Relaxed structures: InAs/In0.0625Al0.9375As0.625Sb0.375 on InAs(001)

Each layer is strained to the substrate's lattice, and an alloy is one quasirandom cell.

A superlattice of the two layers (Al22As37In26Sb11), relaxed in r2SCAN:
96
Lattice="8.6069 0 0 0 8.6069 0 0 0 35.2147" pbc="T T T"
In 8.574 0.009 0.842
In 4.33 0.07 0.776
In 4.333 4.226 0.825
In 8.573 4.289 0.843
As 2.166 0.014 2.295
As 2.154 4.285 2.31
As 6.434 0.014 2.357
As 6.447 4.284 2.376
In 2.146 2.146 3.846
In 2.167 6.457 3.811
In 6.455 2.144 3.89
In 6.435 6.457 3.853
As 0.008 6.456 5.33
As 0.008 2.149 5.374
As 4.29 2.151 5.373
As 4.291 6.454 5.366
In 0.002 4.314 6.868
In 4.3 4.304 6.881
In 0.002 8.595 6.866
In 4.299 8.605 6.879
As 2.147 4.306 8.387
As 6.458 4.306 8.39
As 2.146 8.605 8.38
As 6.459 8.604 8.383
In 2.147 2.148 9.889
In 6.46 2.148 9.903
In 2.146 6.46 9.891
In 6.46 6.46 9.906
As 0.01 2.147 11.417
As 4.295 2.139 11.404
As 0.01 6.46 11.417
As 4.294 6.471 11.398
In 0.02 0 12.938
In 0.021 4.304 12.922
In 4.286 4.311 12.884
In 4.285 8.604 12.938
As 2.173 4.311 14.445
As 6.439 4.312 14.37
As 6.457 8.601 14.418
As 2.152 8.602 14.496
In 6.434 2.172 15.878
In 6.454 6.436 15.905
In 2.181 2.174 15.983
In 2.165 6.434 16.007
As 8.562 2.259 17.404
As 4.359 2.155 17.498
As 8.565 6.357 17.467
As 4.36 6.452 17.503
Al 4.42 0 18.778
In 8.505 0.034 18.828
Al 4.418 4.303 18.79
Al 8.483 4.278 18.811
Sb 2.161 4.278 20.209
As 6.433 4.284 20.245
Sb 2.261 0.022 20.291
As 6.335 0.019 20.324
Al 6.348 2.164 21.65
Al 6.422 6.442 21.57
Al 2.16 6.433 21.724
Al 2.274 2.174 21.807
As 4.346 2.164 23.154
Sb 8.58 2.152 23.151
Sb 4.332 6.447 23.193
Sb 8.561 6.458 23.166
Al 4.32 0.123 24.587
Al 4.321 4.184 24.586
Al 8.595 0.012 24.699
Al 8.593 4.296 24.696
As 2.202 4.273 25.937
As 6.409 4.272 25.936
As 2.191 0.038 25.959
As 6.42 0.038 25.953
Al 2.292 6.448 27.219
Al 6.334 6.45 27.173
Al 2.178 2.169 27.308
Al 6.433 2.166 27.268
As 8.577 2.241 28.531
As 4.336 2.15 28.62
Sb 8.588 6.375 28.562
As 4.344 6.454 28.63
Al 4.4 0.009 29.942
Al 4.399 4.289 29.941
Al 8.487 4.175 30.044
In 8.509 0.114 30.069
Sb 2.176 4.252 31.419
As 6.404 4.256 31.42
Sb 2.276 0.034 31.513
As 6.305 0.029 31.509
Al 6.415 6.432 32.73
Al 6.309 2.161 32.856
Al 2.151 6.423 32.917
Al 2.306 2.172 33.051
Sb 8.565 2.149 34.303
Sb 8.538 6.452 34.319
As 4.361 2.172 34.396
Sb 4.339 6.426 34.36
